Relaxed point defects in CuGa2PO6 (C2)

Each is one defect in a periodic cell, named by the atoms that it adds and removes. Nearby atoms may have rearranged, and its site needn't be the most stable one. Unless it was free, the lattice is the bulk crystal's, which may come from another functional.

Cu in place of one P atom (Cu9Ga16O48P7, charge -5, atomic moments summing to 0.7 μB), loosely relaxed in r2SCAN:
80
Lattice="0 10.6676 0 0.0629 0 -11.4012 -8.9734 5.3338 -5.728" pbc="T T T"
Ga -6.563 12.044 -15.341
O -6.19 8.176 -14.854
Cu -8.878 6.915 -14.718
O -6.202 13.645 -14.542
Cu -4.423 2.907 -14.081
O -7.322 5.749 -14.138
O -7.238 10.88 -14.116
Ga -6.922 9.174 -13.489
Ga -6.956 4.184 -13.365
Ga -2.297 11.792 -12.831
O -4.1 11.121 -12.72
O -8.572 8.747 -12.647
O -8.426 14.105 -12.562
O -3.857 5.984 -12.517
O -5.643 4.298 -11.998
O -5.818 9.458 -11.973
O -1.113 7.014 -11.796
P -4.687 10.39 -11.495
P -4.455 5.082 -11.424
O -1.607 11.31 -11.221
O -7.725 7.012 -11.126
O -3.404 4.107 -10.903
O -7.825 12.329 -10.892
O -3.624 9.512 -10.805
O -5.205 11.426 -10.492
O -4.959 5.981 -10.288
O -0.354 8.802 -10.229
O -0.433 3.243 -9.891
Ga -1.885 9.909 -9.928
Ga -6.576 6.684 -9.694
Ga -2.072 3.894 -9.555
Ga -6.572 12.243 -9.477
O -1.893 5.638 -8.917
O -6.05 8.259 -8.947
Cu -4.241 8.39 -8.786
Cu -0.071 5.584 -8.727
O -7.528 5.619 -8.64
O -6.432 13.858 -8.642
O -2.462 8.515 -8.52
O -1.4 10.951 -8.494
Cu -4.653 3.064 -8.353
Cu -8.843 10.917 -8.398
O -2.845 2.934 -8.177
O -7.015 10.985 -8.218
Ga -2.351 6.904 -7.667
Ga -6.835 9.237 -7.59
Ga -2.347 12.014 -7.436
O -8.487 8.594 -7.288
Ga -7.023 4.545 -7.238
O -8.552 14.108 -6.93
O -3.966 11.322 -6.843
O -3.71 6.074 -6.647
O -5.299 4.166 -6.327
O -1.094 6.995 -6.252
O -5.508 9.44 -6.229
O -1.192 1.66 -6.001
O -7.289 5.94 -5.931
P 0.023 2.54 -5.705
Cu -8.805 7.311 -5.65
P 0.026 7.881 -5.707
P -4.461 10.419 -5.705
P -4.246 5.056 -5.633
O -7.802 12.351 -5.328
O -3.122 4.128 -5.131
O -3.264 9.648 -5.13
O -0.492 8.768 -4.575
O -5.06 11.316 -4.609
O -0.361 3.429 -4.507
O -4.843 5.806 -4.426
Ga -6.652 6.481 -4.294
Ga -1.949 9.527 -3.761
Ga -1.994 3.839 -3.634
O -1.678 5.542 -3.004
Cu -4.481 8.247 -3.041
O -1.563 11.075 -2.959
O -2.701 8.317 -2.584
Cu -0.045 1.599 -2.37
O -2.712 2.827 -2.266
Ga -2.352 6.713 -1.786
P -0.001 7.933 -0.005

Ga in place of one O atom (Cu8Ga17O47P8, charge +1), loosely relaxed in r2SCAN:
80
Lattice="0 10.6676 0 0.0629 0 -11.4012 -8.9734 5.3338 -5.728" pbc="T T T"
Ga -6.471 12.162 -15.354
Ga -6.75 6.553 -15.248
O -6.34 8.304 -14.666
O -6.203 13.804 -14.619
Cu -4.429 3.148 -14.235
Cu -8.589 5.576 -14.246
O -7.233 11.121 -14.05
Ga -6.977 9.475 -13.366
Ga -6.963 4.206 -13.328
O -8.437 8.615 -12.61
O -3.957 11.428 -12.602
O -8.454 13.972 -12.613
Ga -5.387 7.338 -12.452
O -3.698 5.844 -12.354
O -5.602 4.249 -11.99
O -5.627 9.67 -12.027
O -1.173 1.577 -11.861
O -1.089 6.926 -11.807
P -4.471 10.541 -11.47
P 0.009 2.445 -11.414
P -8.917 7.744 -11.434
P -4.41 4.92 -11.307
O -3.339 9.621 -10.969
O -7.856 12.186 -10.965
O -7.76 6.879 -10.912
O -3.405 3.896 -10.811
O -0.407 8.775 -10.289
O -4.995 11.384 -10.307
O -0.449 3.299 -10.212
O -4.924 5.837 -10.173
Ga -6.5 6.676 -9.553
Ga -2.028 9.399 -9.644
Ga -6.577 12.069 -9.628
Ga -2.046 3.908 -9.51
O -1.858 5.611 -8.872
O -6.278 8.38 -8.922
O -6.231 13.709 -8.903
O -1.473 10.919 -8.786
Cu -0.054 5.776 -8.651
Cu -4.492 8.426 -8.614
Cu -8.946 11.058 -8.624
Cu -4.465 2.953 -8.446
O -2.705 8.337 -8.313
O -7.223 5.706 -8.206
O -7.176 11.045 -8.229
O -2.67 2.886 -8.13
Ga -2.472 6.698 -7.521
Ga -6.939 9.373 -7.521
Ga -2.304 11.897 -7.481
Ga -6.902 14.714 -7.53
O -8.523 14.025 -6.955
O -8.543 8.694 -6.88
O -4.076 6.122 -6.781
O -3.84 11.113 -6.823
O -1.018 1.428 -6.176
O -5.679 4.25 -6.157
O -1.167 6.887 -6.215
O -5.704 9.551 -6.153
P -4.562 5.177 -5.664
P -0.009 7.77 -5.737
P -4.52 10.379 -5.661
P -8.964 13.182 -5.749
O -7.878 6.854 -5.343
O -7.791 12.319 -5.292
O -3.386 4.299 -5.227
O -3.528 9.382 -5.018
O -0.499 3.318 -4.602
O -0.5 8.674 -4.586
O -4.985 11.388 -4.601
O -5.116 6.021 -4.487
Ga -2.071 4.045 -3.959
Ga -2.053 9.335 -3.859
O -1.747 5.708 -3.271
Cu -4.544 8.265 -3.158
O -1.815 11.019 -3.213
Cu -0.03 0.405 -2.857
O -2.791 8.254 -2.557
O -2.696 3.083 -2.539
Ga -2.426 12.088 -1.857
Ga -2.291 6.656 -1.816

Ga in place of one O atom (Cu8Ga17O47P8, charge +3), loosely relaxed in r2SCAN:
80
Lattice="0 10.6676 0 0.0629 0 -11.4012 -8.9734 5.3338 -5.728" pbc="T T T"
O -7.789 7.089 -16.357
Ga -6.496 12.149 -15.476
O -6.266 13.766 -14.645
Cu -8.307 5.754 -14.518
Cu -4.48 3.053 -14.261
O -6.281 8.19 -14.245
O -7.216 11.04 -14.206
Cu -4.474 8.481 -14.03
Ga -7.143 14.624 -13.292
Ga -6.46 6.514 -13.24
Ga -6.92 9.689 -13.094
O -4.362 6.07 -12.591
O -8.515 8.899 -12.602
O -8.62 13.793 -12.619
O -3.863 11.378 -12.514
O -0.949 1.432 -11.938
O -5.845 4.177 -11.892
O -5.504 9.593 -11.926
O -1.174 6.906 -11.823
P -8.894 7.866 -11.525
P 0.013 2.486 -11.401
P -4.669 5.023 -11.397
P -4.387 10.521 -11.355
O -7.505 7.09 -11.287
O -3.405 4.231 -11.123
O -7.826 12.043 -10.996
O -3.272 9.633 -10.807
O -0.667 3.408 -10.41
O -0.329 8.669 -10.257
O -4.982 11.404 -10.258
O -5.075 5.853 -10.187
Ga -2.254 3.952 -9.633
Ga -6.607 6.706 -9.59
Ga -1.897 9.34 -9.562
Ga -6.593 12.06 -9.6
O -1.872 5.591 -8.952
O -6.244 8.4 -9.013
O -6.266 13.715 -8.883
Cu -0.055 5.683 -8.797
O -1.258 10.875 -8.796
Cu -4.453 8.39 -8.658
Cu -8.902 5.75 -8.606
Cu -4.49 2.922 -8.495
Cu -8.957 11.053 -8.394
O -2.702 2.772 -8.286
O -2.671 8.316 -8.257
O -7.166 5.777 -8.114
O -7.136 11.06 -8.147
Ga -2.398 6.642 -7.556
Ga -6.865 9.359 -7.603
Ga -2.238 11.82 -7.573
Ga -6.913 14.718 -7.492
O -4.028 5.986 -6.953
O -8.556 14.005 -6.968
O -8.378 8.619 -6.858
O -3.807 10.923 -6.88
O -0.925 1.511 -6.296
O -5.671 4.267 -6.115
O -1.219 6.683 -6.112
O -5.653 9.231 -6.001
P -4.519 5.205 -5.732
P -0.053 7.582 -5.691
P -4.408 10.264 -5.642
O -7.82 12.201 -5.41
O -3.396 4.373 -5.121
O -3.432 9.315 -4.97
Ga -6.11 7.741 -4.75
O -5.044 6.254 -4.682
O -5.017 11.291 -4.701
O -0.435 3.226 -4.534
O -0.469 8.478 -4.509
Ga -2.039 4.025 -3.892
Ga -1.971 9.234 -3.784
O -1.707 10.948 -3.225
O -1.78 5.599 -2.991
O -2.738 2.927 -2.612
O -2.748 8.33 -2.395
Ga -2.355 11.991 -1.851
Ga -2.545 6.646 -1.717
P -0.026 7.781 -0.061

Ga in place of one O atom (Cu8Ga17O47P8, charge -1), loosely relaxed in r2SCAN:
80
Lattice="0 10.6676 0 0.0629 0 -11.4012 -8.9734 5.3338 -5.728" pbc="T T T"
Ga -6.766 6.907 -15.681
Ga -6.572 11.896 -15.176
O -6.242 8.632 -15.113
Cu -8.354 5.694 -14.55
O -6.401 13.611 -14.51
Cu -4.602 3.071 -14.295
Cu -8.762 10.908 -13.951
O -6.957 10.862 -13.709
Ga -6.638 9.049 -13.254
Ga -6.963 14.72 -13.104
Ga -6.691 6.505 -13.014
O -4.033 5.888 -12.541
O -3.927 11.364 -12.548
O -8.558 13.829 -12.54
O -8.454 8.802 -12.422
O -1.09 1.72 -11.999
O -5.395 3.856 -11.81
O -5.393 9.454 -11.809
O -1.216 6.942 -11.742
P -4.427 4.945 -11.359
P -4.347 10.463 -11.373
P 0.054 7.7 -11.317
O -3.128 4.304 -10.878
O -7.894 6.946 -10.816
O -3.087 9.75 -10.847
O -7.926 12.138 -10.84
O -0.342 3.417 -10.35
O -5.046 5.837 -10.261
O -0.331 8.678 -10.19
O -4.914 11.353 -10.246
Ga -6.516 12.031 -9.643
Ga -1.885 4.03 -9.549
Ga -6.552 6.643 -9.537
Ga -1.893 9.366 -9.489
O -6.169 13.663 -8.898
O -6.303 8.307 -8.843
O -1.557 5.6 -8.704
Cu -4.371 2.949 -8.592
Cu -4.5 8.361 -8.566
O -1.274 10.814 -8.573
O -2.565 2.826 -8.371
O -2.703 8.271 -8.279
O -7.203 11.075 -8.263
O -7.23 5.565 -8.236
Ga -6.993 9.411 -7.554
Ga -2.398 6.657 -7.484
Ga -2.2 11.944 -7.487
Ga -6.878 14.598 -7.503
O -8.812 9.106 -7.127
O -4.036 5.924 -7.034
O -3.841 11.322 -6.886
O -8.433 13.845 -6.835
O -5.576 9.588 -6.367
O -5.631 4.177 -6.167
O -1.186 1.704 -6.022
O -1.285 6.823 -6.012
O -7.636 7.405 -5.927
P -4.53 5.174 -5.772
P -4.489 10.476 -5.771
P -0.025 2.59 -5.566
P -0.086 7.703 -5.614
O -3.345 4.365 -5.23
O -3.4 9.544 -5.2
O -7.925 12.043 -5.157
O -5.075 6.177 -4.76
O -5.065 11.398 -4.69
O -0.551 8.652 -4.486
O -0.508 3.46 -4.399
Ga -2.135 4.162 -3.849
Ga -2.14 9.349 -3.843
O -1.821 11.018 -3.176
O -1.852 5.795 -3.11
Cu -4.593 8.378 -3.143
Cu -0.04 0.31 -2.82
Cu -0.045 5.885 -2.816
O -2.862 3.065 -2.592
O -2.876 8.362 -2.475
Ga -2.48 12.109 -1.868
Ga -2.529 6.738 -1.706
P -0.045 2.731 -0.275

Ga in place of one O atom (Cu8Ga17O47P8, charge -3), loosely relaxed in r2SCAN:
80
Lattice="0 10.6676 0 0.0629 0 -11.4012 -8.9734 5.3338 -5.728" pbc="T T T"
P -8.877 13 -17.102
Ga -6.868 6.725 -15.622
O -6.265 8.481 -15.158
Ga -6.508 11.883 -15.23
Cu -8.861 5.965 -14.491
O -6.439 13.604 -14.535
Cu -4.648 3.055 -14.278
Cu -8.781 10.871 -14.094
O -6.984 10.77 -13.866
Ga -6.788 8.914 -13.323
Ga -7.013 14.794 -13.173
Ga -7.28 6.491 -13.008
O -3.9 11.235 -12.568
O -8.568 13.787 -12.607
O -3.99 5.877 -12.513
O -8.47 9.094 -12.125
O -5.546 9.421 -11.938
O -5.42 3.874 -11.847
O -1.122 6.857 -11.848
P -4.403 10.277 -11.465
P -4.442 4.938 -11.368
O -3.267 9.34 -11.028
O -7.846 12.151 -10.902
O -3.183 4.238 -10.846
O -7.994 7.045 -10.71
O -0.384 3.354 -10.346
O -5.059 5.839 -10.272
O -4.892 11.16 -10.289
O -0.373 8.587 -10.247
Ga -1.987 9.341 -9.651
Ga -6.44 11.97 -9.713
Ga -6.558 6.665 -9.574
Ga -1.929 3.961 -9.516
O -1.806 11.066 -9.29
O -6.034 13.556 -8.903
O -1.579 5.622 -8.82
O -6.237 8.266 -8.773
Cu -4.25 2.786 -8.455
Cu -4.425 8.345 -8.495
O -7.186 5.491 -8.322
O -2.612 8.292 -8.267
O -7.194 11.066 -8.335
O -2.458 2.899 -8.168
Ga -6.93 9.448 -7.558
Ga -6.809 14.538 -7.576
Ga -1.73 1.293 -7.469
Ga -2.339 6.647 -7.525
O -3.979 5.928 -7.026
O -8.704 9.184 -7.024
O -8.386 13.853 -6.868
O -3.524 11.341 -6.808
O -5.438 9.718 -6.497
O -5.551 4.113 -6.252
O -1.235 6.76 -6.031
O -7.654 7.323 -5.918
P -4.506 5.149 -5.794
P -4.33 10.528 -5.813
O -1.396 2.176 -5.689
P -0.045 7.669 -5.665
P -0.065 2.828 -5.34
O -3.33 4.375 -5.204
O -3.391 9.471 -5.177
O -7.845 12.041 -5.231
O -5.134 6.105 -4.801
O -4.971 11.423 -4.73
O -0.516 8.609 -4.523
O -0.364 3.637 -4.05
Ga -2.109 9.3 -3.861
Ga -2.149 4.129 -3.819
Cu -4.61 8.309 -3.193
O -1.793 10.956 -3.161
O -1.873 5.777 -3.1
Cu -0.044 5.881 -2.862
Cu -0.007 0.259 -2.829
O -2.912 3.009 -2.602
O -2.883 8.336 -2.51
Ga -2.499 12.057 -1.893
Ga -2.539 6.733 -1.712
O -1.122 1.774 -0.734
P -0.015 2.723 -0.274

Ga in place of one O atom (Cu8Ga17O47P8, charge +2, atomic moments summing to 0.9 μB), loosely relaxed in r2SCAN:
80
Lattice="0 10.6676 0 0.0629 0 -11.4012 -8.9734 5.3338 -5.728" pbc="T T T"
Ga -6.493 12.176 -15.387
Ga -6.787 6.489 -15.159
O -6.181 13.763 -14.563
O -6.271 8.122 -14.368
O -7.238 11.022 -14.182
Cu -4.415 3.095 -14.137
Cu -8.661 5.659 -14.091
Ga -7.005 4.232 -13.392
Ga -6.967 9.461 -13.332
O -8.49 13.961 -12.704
O -3.64 5.728 -12.564
O -8.552 8.876 -12.588
O -3.886 11.391 -12.522
O -5.704 4.356 -11.987
Ga -4.474 7.843 -11.967
O -1.05 1.463 -11.909
O -1.052 6.812 -11.87
O -5.681 9.734 -11.911
P -8.876 7.77 -11.572
P -4.453 5.019 -11.451
P 0.013 2.451 -11.404
P -4.5 10.609 -11.384
O -7.55 7.133 -11.131
O -7.782 12.287 -10.98
O -3.473 9.511 -10.887
O -3.593 4.048 -10.681
O -4.925 6.268 -10.561
O -0.475 8.663 -10.318
O -0.578 3.257 -10.231
O -4.96 11.473 -10.231
Ga -6.539 6.789 -9.616
Ga -2.015 9.331 -9.582
Ga -6.583 12.139 -9.58
Ga -2.125 3.919 -9.483
O -1.896 5.625 -8.878
O -1.544 10.933 -8.885
O -6.256 8.403 -8.826
O -6.215 13.728 -8.791
Cu -0.074 5.742 -8.728
Cu -4.482 8.409 -8.454
O -7.263 5.695 -8.393
Cu -4.466 2.976 -8.297
O -7.26 11.021 -8.304
O -2.688 8.314 -8.22
O -2.667 2.898 -8.049
Ga -2.447 6.652 -7.461
Ga -6.983 9.416 -7.468
Ga -2.316 11.863 -7.51
Ga -7.004 14.775 -7.524
O -8.629 14.053 -7.004
O -8.594 8.747 -6.858
O -4.049 6.1 -6.692
O -3.694 10.954 -6.705
O -0.724 1.313 -6.509
O -1.096 6.818 -6.211
O -5.862 4.413 -6.117
O -5.765 9.635 -6.099
P 0.014 7.783 -5.787
P -4.64 5.18 -5.605
P -4.535 10.365 -5.57
O -7.73 12.381 -5.392
O -7.79 7.005 -5.286
O -3.58 4.139 -5.213
O -3.707 9.291 -4.806
O -0.672 3.023 -4.664
O -0.515 8.716 -4.676
O -4.954 11.476 -4.604
O -5.112 6.03 -4.394
Ga -2.184 3.883 -4.038
Ga -2.065 9.274 -3.879
O -1.774 5.589 -3.522
O -1.87 10.984 -3.275
Cu -0.008 5.597 -3.135
Cu -0.065 0.416 -3.035
Cu -4.491 8.124 -2.964
O -2.664 8.114 -2.582
O -2.671 3.052 -2.478
Ga -2.128 6.456 -1.961
Ga -2.362 12.039 -1.856
P -0.009 7.811 -0.082

Ga in place of one Cu atom (Cu7Ga17O48P8, charge +2), loosely relaxed in r2SCAN:
80
Lattice="0 10.6676 0 0.0629 0 -11.4012 -8.9734 5.3338 -5.728" pbc="T T T"
O -8.188 6.82 -15.911
Ga -6.45 12.088 -15.404
Ga -6.357 6.678 -15.161
O -6.155 13.738 -14.658
O -6.216 8.366 -14.534
Cu -4.419 8.39 -14.217
O -7.127 11.143 -13.992
O -7.236 5.568 -13.921
Ga -6.776 9.544 -13.233
Ga -6.833 14.552 -13.179
O -3.975 5.962 -12.688
O -8.473 13.997 -12.57
O -8.356 8.942 -12.482
O -3.957 11.451 -12.47
O -1.097 6.863 -11.871
O -5.563 9.611 -11.863
O -5.632 4.236 -11.848
O -1.14 1.57 -11.731
P -8.852 7.789 -11.627
P -4.465 5.154 -11.469
P -4.415 10.49 -11.364
P -0.025 2.45 -11.196
O -7.735 6.906 -11.102
O -3.306 4.281 -10.98
O -3.241 9.579 -10.988
O -7.783 12.193 -10.963
O -4.925 6.105 -10.355
O -0.526 3.589 -10.325
O -0.407 8.662 -10.255
O -4.912 11.289 -10.142
Ga -6.53 6.716 -9.674
Ga -2.047 9.223 -9.652
Ga -2.109 4.21 -9.597
Ga -6.561 11.952 -9.569
O -6.289 8.378 -8.955
O -1.646 10.905 -8.905
O -6.265 13.628 -8.908
O -1.757 5.81 -8.84
Ga 0.046 0.707 -8.551
Cu -4.477 3.061 -8.624
Cu 0.045 5.845 -8.553
Cu -4.502 8.413 -8.595
Cu -8.956 10.891 -8.571
O -2.683 3.034 -8.3
O -7.167 5.687 -8.307
O -2.728 8.408 -8.177
O -7.197 10.944 -8.16
Ga -2.519 12.02 -7.666
Ga -6.947 14.685 -7.594
Ga -6.809 9.297 -7.453
Ga -2.43 6.76 -7.428
O -0.687 1.502 -6.923
O -4.023 5.989 -6.889
O -8.543 14.023 -6.926
O -3.958 11.326 -6.845
O -8.104 8.267 -6.584
O -5.721 4.237 -6.211
O -1.157 6.911 -6.099
O -5.524 9.485 -6.133
P -4.534 5.082 -5.76
P 0.031 7.772 -5.657
P -4.402 10.416 -5.671
O -3.404 4.157 -5.304
O -7.785 12.249 -5.333
O -3.211 9.578 -5.223
O -0.838 2.922 -4.832
O -4.983 5.98 -4.58
O -0.401 8.679 -4.496
O -4.921 11.312 -4.537
Ga -2.131 3.964 -3.974
Ga -1.996 9.349 -3.832
O -1.741 5.607 -3.261
O -1.775 11.016 -3.114
Cu 0.016 0.442 -2.846
Cu -4.443 3.077 -2.839
O -2.658 3.042 -2.477
O -2.694 8.288 -2.531
Ga -2.388 6.619 -1.859
Ga -2.413 12.051 -1.753
P -0.001 7.775 -0.042

Ga in place of one Cu atom (Cu7Ga17O48P8, charge +1, atomic moments summing to 0.8 μB), loosely relaxed in r2SCAN:
80
Lattice="0 10.6676 0 0.0629 0 -11.4012 -8.9734 5.3338 -5.728" pbc="T T T"
O -7.981 6.838 -16.372
Ga -6.393 6.671 -15.316
Ga -6.496 12.032 -15.312
O -6.237 13.705 -14.619
O -6.202 8.313 -14.548
Cu -4.46 3.079 -14.236
Cu -4.412 8.382 -14.217
O -7.323 5.632 -14.073
O -7.138 11.027 -13.925
Ga -6.959 14.683 -13.256
Ga -6.771 9.413 -13.178
O -3.962 6.009 -12.59
O -3.939 11.348 -12.556
O -8.526 13.996 -12.596
O -8.351 8.819 -12.412
O -1.123 1.538 -11.884
O -5.688 4.289 -11.934
O -1.092 6.87 -11.831
O -5.49 9.507 -11.849
P 0.007 2.447 -11.411
P -4.5 5.124 -11.449
P -8.885 7.78 -11.416
P -4.378 10.458 -11.384
O -3.38 4.18 -10.988
O -7.787 12.203 -11
O -7.756 6.868 -10.947
O -3.183 9.631 -10.902
O -0.528 3.482 -10.412
O -4.943 6.005 -10.272
O -0.353 8.658 -10.228
O -4.922 11.335 -10.24
Ga -2.109 4.082 -9.651
Ga -6.506 6.696 -9.577
Ga -1.919 9.353 -9.574
Ga -6.54 12.021 -9.636
O -6.262 13.694 -8.954
O -1.745 5.693 -8.899
O -6.212 8.381 -8.943
O -1.557 10.966 -8.755
Cu -4.474 3.05 -8.619
Cu -4.427 8.415 -8.603
Ga 0.047 1.264 -8.549
Cu 0.045 5.693 -8.546
O -2.685 2.977 -8.288
O -7.176 5.704 -8.193
O -2.651 8.372 -8.218
O -7.173 11.016 -8.234
Ga -6.91 14.676 -7.557
Ga -2.39 6.702 -7.516
Ga -6.828 9.368 -7.532
Ga -2.488 12.006 -7.514
O -3.981 5.952 -6.923
O -8.326 8.481 -6.889
O -8.481 13.964 -6.896
O -4.012 11.311 -6.82
O -0.896 1.507 -6.462
O -5.636 4.18 -6.208
O -1.146 6.849 -6.149
O -5.617 9.495 -6.135
P -4.468 5.063 -5.771
P 0.009 7.753 -5.702
P -4.473 10.398 -5.658
P -8.951 13.086 -5.724
O -3.316 4.168 -5.299
O -7.797 12.179 -5.281
O -3.299 9.521 -5.226
O -4.934 5.967 -4.604
O -0.616 3.141 -4.536
O -0.462 8.627 -4.528
O -4.967 11.276 -4.501
Ga -2.112 4.035 -3.896
Ga -2.033 9.346 -3.87
O -1.768 5.682 -3.19
O -1.766 11.039 -3.231
Cu 0.015 0.405 -2.846
Cu 0.016 5.688 -2.846
O -2.739 3.049 -2.491
O -2.687 8.359 -2.479
Ga -2.438 12.036 -1.851
Ga -2.405 6.689 -1.792

Ga in place of one P atom (Cu8Ga17O48P7, charge -4), loosely relaxed in r2SCAN:
80
Lattice="0 10.6676 0 0.0629 0 -11.4012 -8.9734 5.3338 -5.728" pbc="T T T"
Ga -6.425 6.492 -15.513
Ga -6.5 12.033 -15.349
O -6.27 8.246 -14.837
O -6.119 13.661 -14.595
Cu -4.332 3 -14.171
Cu -8.745 5.954 -14.194
O -7.177 10.966 -14.028
O -6.935 5.731 -13.888
Ga -6.94 9.236 -13.429
Ga -6.75 4.053 -13.226
O -4.198 11.252 -12.684
O -8.549 8.675 -12.628
O -3.883 5.918 -12.519
O -8.349 14.124 -12.527
O -5.86 9.531 -11.896
O -5.534 4.144 -11.813
O -1.091 7.001 -11.834
P -4.729 10.474 -11.458
O -1.431 11.353 -11.511
P -4.377 5.048 -11.348
O -7.752 6.916 -11.054
O -3.597 9.597 -10.878
O -3.259 4.154 -10.844
O -7.854 12.348 -10.828
O -5.187 11.47 -10.391
O -4.9 5.985 -10.245
O -0.374 8.785 -10.23
O -0.371 3.089 -10.014
Ga -1.915 9.868 -9.998
Ga -6.48 6.784 -9.685
Ga -1.898 3.912 -9.538
Ga -6.586 12.284 -9.414
O -6.101 8.414 -8.981
O -1.785 5.68 -8.94
Cu -4.29 8.527 -8.738
O -1.583 11.146 -8.714
Cu 0.005 5.717 -8.637
O -6.418 13.912 -8.598
O -2.487 8.58 -8.542
Cu -8.926 11.044 -8.499
Cu -4.615 3.19 -8.4
O -7.304 5.828 -8.399
O -2.805 3.069 -8.158
O -7.134 11.016 -8.195
Ga -2.34 6.951 -7.724
Ga -7.013 9.247 -7.595
Ga -2.429 12.107 -7.445
Ga -6.987 4.527 -7.146
O -8.546 8.414 -7.141
O -4.022 11.32 -6.897
O -8.528 14.131 -6.899
O -3.739 6.111 -6.764
O -1.073 7.022 -6.305
O -5.659 9.487 -6.279
O -5.335 4.256 -6.231
O -1.166 1.573 -6.067
P -4.534 10.381 -5.787
P 0.025 2.47 -5.7
P -4.193 5.138 -5.674
P 0.025 7.898 -5.701
P -8.964 13.245 -5.73
O -7.487 6.044 -5.602
O -3.369 9.484 -5.329
O -7.786 12.351 -5.309
O -3.061 4.2 -5.235
O -0.564 8.791 -4.6
O -5.016 11.252 -4.61
O -0.378 3.348 -4.506
O -4.712 5.932 -4.455
Ga -2.162 9.398 -3.905
Ga -1.985 3.898 -3.699
O -1.957 11.072 -3.24
O -1.744 5.629 -3.11
Cu -0.15 0.657 -2.906
Cu -4.569 8.344 -2.948
O -2.779 8.339 -2.523
O -2.633 2.909 -2.28
Ga -2.399 6.704 -1.783
Ga -2.482 11.812 -1.611
Ga -0.008 1.936 -0.01

Ga in place of one P atom (Cu8Ga17O48P7, charge -2), loosely relaxed in r2SCAN:
80
Lattice="0 10.6676 0 0.0629 0 -11.4012 -8.9734 5.3338 -5.728" pbc="T T T"
Ga -6.419 6.525 -15.343
Ga -6.564 12.031 -15.339
O -6.235 8.266 -14.696
O -6.185 13.662 -14.604
Cu -4.405 2.943 -14.213
Cu -8.756 5.822 -14.079
O -7.198 10.972 -13.992
O -6.953 5.719 -13.751
Ga -6.99 9.258 -13.37
Ga -6.767 14.675 -13.187
O -4.157 11.227 -12.724
O -3.901 5.941 -12.551
O -8.555 8.667 -12.56
O -8.339 13.981 -12.539
O -5.475 4.087 -11.858
O -1.118 6.996 -11.885
O -5.79 9.47 -11.945
P -4.674 10.422 -11.513
P -4.369 5.046 -11.39
O -1.527 11.549 -11.406
Ga -0.011 2.049 -11.185
O -7.816 6.901 -10.963
O -3.214 4.199 -10.881
O -3.522 9.571 -10.943
O -7.973 12.141 -10.878
O -0.427 8.858 -10.361
O -5.169 11.379 -10.422
O -4.927 5.949 -10.279
O -0.375 3.342 -9.96
Ga -1.934 9.889 -9.973
Ga -6.51 6.664 -9.652
Ga -1.957 4.035 -9.487
Ga -6.68 12.009 -9.534
O -1.805 5.769 -8.872
O -6.108 8.297 -8.943
O -6.35 13.667 -8.858
Cu -4.3 8.491 -8.779
O -1.567 11.149 -8.696
Cu -4.562 3.044 -8.556
Cu -0.018 5.763 -8.56
O -2.514 8.62 -8.536
O -7.309 5.683 -8.384
Cu -8.944 10.886 -8.418
O -7.143 10.881 -8.16
O -2.797 3.08 -8.146
Ga -2.443 6.997 -7.67
Ga -6.908 4.174 -7.514
Ga -6.909 9.148 -7.518
Ga -2.424 12.117 -7.434
O -8.482 8.312 -7.096
O -8.487 14.037 -6.987
O -4.002 11.321 -6.869
O -3.865 6.087 -6.8
O -5.497 4.249 -6.271
O -1.233 7.089 -6.229
O -5.557 9.438 -6.222
O -1.203 1.571 -6.04
P -4.342 5.115 -5.721
P -0.015 7.828 -5.685
P -4.488 10.412 -5.727
P -0.013 2.455 -5.647
O -3.207 4.163 -5.282
O -7.63 6.261 -5.279
O -7.861 12.338 -5.274
O -3.288 9.623 -5.179
O -0.438 8.773 -4.555
O -5.068 11.299 -4.609
O -0.465 3.342 -4.47
O -4.801 5.89 -4.471
Ga -2.109 3.924 -3.786
Ga -1.972 9.482 -3.841
O -1.753 5.577 -3.082
Cu -4.511 8.369 -2.951
O -1.608 11.043 -3.032
O -2.721 8.348 -2.593
Cu -0.075 1.413 -2.441
O -2.707 2.878 -2.387
Ga -2.426 6.716 -1.825
Ga -2.462 11.847 -1.605
P -0.021 7.904 -0.055
